Computed properties of NaAg3HfO4 (P-43m)

NaAg3HfO4 was modelled from NaAg3HfS4 (P-43m; itself a constructed crystal) by replacing S by O.

How was it computed?
PBEsol: plane-wave DFT (VASP), gave the structure
MACE-MPA-0: machine-learned potential, relaxed for itself
SOGGA11: plane-wave DFT (VASP), relaxed for itself

Computing times, on virtual CPUs of a shared Intel Xeon server
Method | k-points | One run
PBEsol (VASP) | 6×6×6 | 2.2 min on 1 CPU
SOGGA11 (VASP) | 6×6×6 | 5.1 min on 2 CPUs
MACE-MPA-0 | n/a | under 1 s on 1 CPU
One run is the wall time to compute the 9-atom cell from scratch, at fixed geometry with those k-points, plus any analysis of its bands, orbitals and charges, which differs between methods.

A machine-learned potential finds that this structure, once disturbed, distorts and gains at least 171 meV per atom. SOGGA11 is a GGA of the Minnesota family, which keeps the gradient expansion to second order and was otherwise fitted to molecules. SOGGA11 typically makes a semiconductor's gap 1.0 eV too narrow. The density of states is a broadened average over interpolated bands, and can be 20% or more from the value at the Fermi level itself.

What does the calculation predict?
Property | Method and value
Band gap (eV) | PBEsol gives 0.00, SOGGA11 gives 0.25
Formation energy (eV/atom) | PBEsol gives −1.110, MACE-MPA-0 gives −1.209, SOGGA11 gives −1.009
Volume per atom (Å³) | PBEsol gives 19.31, MACE-MPA-0 gives 20.92, SOGGA11 gives 22.34
Density of states at E_F (states/eV per atom) | PBEsol gives 0.20
Highest phonon at Γ (cm⁻¹) | PBEsol gives 599, MACE-MPA-0 gives 589

It has no band gap in PBEsol, and the states at the Fermi level are mainly Ag d and O p.

What is known of its stability?
At 0 K, PBEsol finds it unstable, with imaginary vibration at the zone centre (down to 56i cm⁻¹).

Where are the atoms?
The crystal is cubic (P-43m). Its primitive cell in fractional coordinates:
a, b, c = 5.581, 5.581, 5.581 Å; α, β, γ = 90°, 90°, 90°
Na 0 0 0
O 0.2933 0.2933 0.2933
O 0.2933 0.7067 0.7067
O 0.7067 0.7067 0.2933
O 0.7067 0.2933 0.7067
Ag 0 0.5 0.5
Ag 0.5 0 0.5
Ag 0.5 0.5 0
Hf 0.5 0.5 0.5